Relaxed surfaces of Ni20N4K (P4/mmm)

Miller indices refer to the conventional cell with roughly a = 4.9 Å, c = 12.7 Å. A slab's termination, or an adsorbate's site, needn't be the most stable one. Unless it was free, the lattice is the bulk crystal's, which may come from another functional.

A (001) slab with H added as an adsorbate (1 H, 2 K, 8 N and 40 Ni atoms, net moment 15.4 μB), relaxed in RPBE with the first 37 atoms held:
51
Lattice="7.1028 0 0 0 7.1028 0 0 0 28.8273" pbc="T T F"
K 0 0 6.943
N 1.764 1.764 8.947
N 5.339 1.764 8.947
N 1.764 5.339 8.947
N 5.339 5.339 8.947
Ni 3.551 1.782 9.478
Ni 1.782 3.551 9.478
Ni 5.321 3.551 9.478
Ni 3.551 5.321 9.478
Ni 1.795 0 9.553
Ni 5.308 0 9.553
Ni 0 1.795 9.553
Ni 0 5.308 9.553
Ni 0 0 11.429
Ni 3.551 0 11.434
Ni 1.776 1.776 11.387
Ni 5.327 1.776 11.387
Ni 0 3.551 11.434
Ni 3.551 3.551 11.429
Ni 1.776 5.327 11.387
Ni 5.327 5.327 11.387
Ni 1.775 0 13.164
Ni 5.328 0 13.164
Ni 0 1.775 13.164
Ni 3.551 1.777 13.164
Ni 1.777 3.551 13.164
Ni 5.326 3.551 13.164
Ni 0 5.328 13.164
Ni 3.551 5.326 13.164
Ni 0 0 14.899
Ni 3.551 0 14.894
Ni 1.776 1.776 14.94
Ni 5.327 1.776 14.94
Ni 0 3.551 14.894
Ni 3.551 3.551 14.899
Ni 1.776 5.327 14.94
Ni 5.327 5.327 14.94
Ni 1.773 0.056 16.836
Ni 0.056 1.773 16.836
Ni 3.501 1.762 16.768
Ni 1.762 3.501 16.768
Ni 7.072 5.334 16.839
Ni 5.334 7.072 16.839
Ni 5.333 3.59 16.872
Ni 3.59 5.333 16.872
N 5.328 1.779 16.959
N 1.779 5.328 16.959
N 1.787 1.787 17.575
N 5.342 5.342 17.709
H 5.41 5.41 18.731
K 3.152 3.152 19.535

A (001) slab (2 K, 8 N and 40 Ni atoms, net moment 15.5 μB), relaxed in RPBE with the first 37 atoms held:
50
Lattice="7.1028 0 0 0 7.1028 0 0 0 28.8273" pbc="T T F"
K 0 0 6.943
N 1.764 1.764 8.947
N 5.339 1.764 8.947
N 1.764 5.339 8.947
N 5.339 5.339 8.947
Ni 3.551 1.782 9.478
Ni 1.782 3.551 9.478
Ni 5.321 3.551 9.478
Ni 3.551 5.321 9.478
Ni 1.795 0 9.553
Ni 5.308 0 9.553
Ni 0 1.795 9.553
Ni 0 5.308 9.553
Ni 0 0 11.429
Ni 3.551 0 11.434
Ni 1.776 1.776 11.387
Ni 5.327 1.776 11.387
Ni 0 3.551 11.434
Ni 3.551 3.551 11.429
Ni 1.776 5.327 11.387
Ni 5.327 5.327 11.387
Ni 1.775 0 13.164
Ni 5.328 0 13.164
Ni 0 1.775 13.164
Ni 3.551 1.777 13.164
Ni 1.777 3.551 13.164
Ni 5.326 3.551 13.164
Ni 0 5.328 13.164
Ni 3.551 5.326 13.164
Ni 0 0 14.899
Ni 3.551 0 14.894
Ni 1.776 1.776 14.94
Ni 5.327 1.776 14.94
Ni 0 3.551 14.894
Ni 3.551 3.551 14.899
Ni 1.776 5.327 14.94
Ni 5.327 5.327 14.94
Ni 1.77 0.006 16.846
Ni 0.006 1.77 16.846
Ni 3.546 1.757 16.774
Ni 1.757 3.546 16.774
Ni 5.346 3.557 16.774
Ni 3.557 5.346 16.774
Ni 7.097 5.333 16.847
Ni 5.333 7.097 16.847
N 5.316 1.787 17.345
N 1.787 5.316 17.345
N 1.788 1.788 17.403
N 5.315 5.315 17.404
K 3.551 3.551 19.384
